Relaxed structures from a DFT study of the reaction MoCl2* → MoCl* + Cl* on Mo(110) precovered with 5.3 C per nm²

They can include metastable forms and reference structures, such as a clean host or a free molecule. Learned potentials proposed many of the starting structures, and made any amorphous part.

A slab (C6Mo64), relaxed in rev-vdW-DF2 with the first 32 atoms held:
70
Lattice="10.9074 0 0 -3.6358 10.2836 0 0 0 25" pbc="T T F"
Mo 0 0 6
Mo 2.727 0 6
Mo 5.454 0 6
Mo 8.181 0 6
Mo -0.909 2.571 6
Mo 1.818 2.571 6
Mo 4.545 2.571 6
Mo 7.272 2.571 6
Mo -1.818 5.142 6
Mo 0.909 5.142 6
Mo 3.636 5.142 6
Mo 6.363 5.142 6
Mo -2.727 7.713 6
Mo 0 7.713 6
Mo 2.727 7.713 6
Mo 5.454 7.713 6
Mo 0.909 1.285 8.226
Mo 3.636 1.285 8.226
Mo 6.363 1.285 8.226
Mo 9.089 1.285 8.226
Mo 0 3.856 8.226
Mo 2.727 3.856 8.226
Mo 5.454 3.856 8.226
Mo 8.181 3.856 8.226
Mo -0.909 6.427 8.226
Mo 1.818 6.427 8.226
Mo 4.545 6.427 8.226
Mo 7.272 6.427 8.226
Mo -1.818 8.998 8.226
Mo 0.909 8.998 8.226
Mo 3.636 8.998 8.226
Mo 6.363 8.998 8.226
Mo 1.864 2.595 10.431
Mo 7.275 2.567 10.445
Mo 9.997 2.554 10.444
Mo -1.798 5.11 10.441
Mo 0.914 5.125 10.448
Mo 6.395 5.192 10.417
Mo -0.009 7.676 10.424
Mo 2.701 7.729 10.434
Mo 5.418 7.704 10.416
Mo -3.634 10.281 10.444
Mo 5.455 0.012 10.508
Mo 8.176 0.015 10.486
Mo 4.563 2.576 10.47
Mo 3.653 5.142 10.487
Mo -2.729 7.717 10.537
Mo -0.934 10.246 10.468
Mo 1.012 1.461 12.618
Mo 1.867 6.319 12.631
Mo 4.482 6.468 12.611
Mo 3.543 9.011 12.571
Mo 3.643 1.009 12.664
Mo 9.194 1.256 12.677
Mo 6.412 1.675 12.722
Mo 0.09 3.848 12.667
Mo 8.293 3.89 12.66
Mo 5.621 4.234 12.662
Mo 7.144 6.559 12.702
Mo 0.659 8.643 12.706
Mo 6.129 8.94 12.684
Mo 2.942 3.687 12.783
Mo -1.033 6.394 12.771
Mo -2.163 9.149 12.864
C 1.866 10.215 12.887
C 4.633 2.622 13.38
C 10.783 0.129 13.626
C 1.476 4.749 13.759
C 8.481 5.43 13.816
C -0.812 8.077 13.861
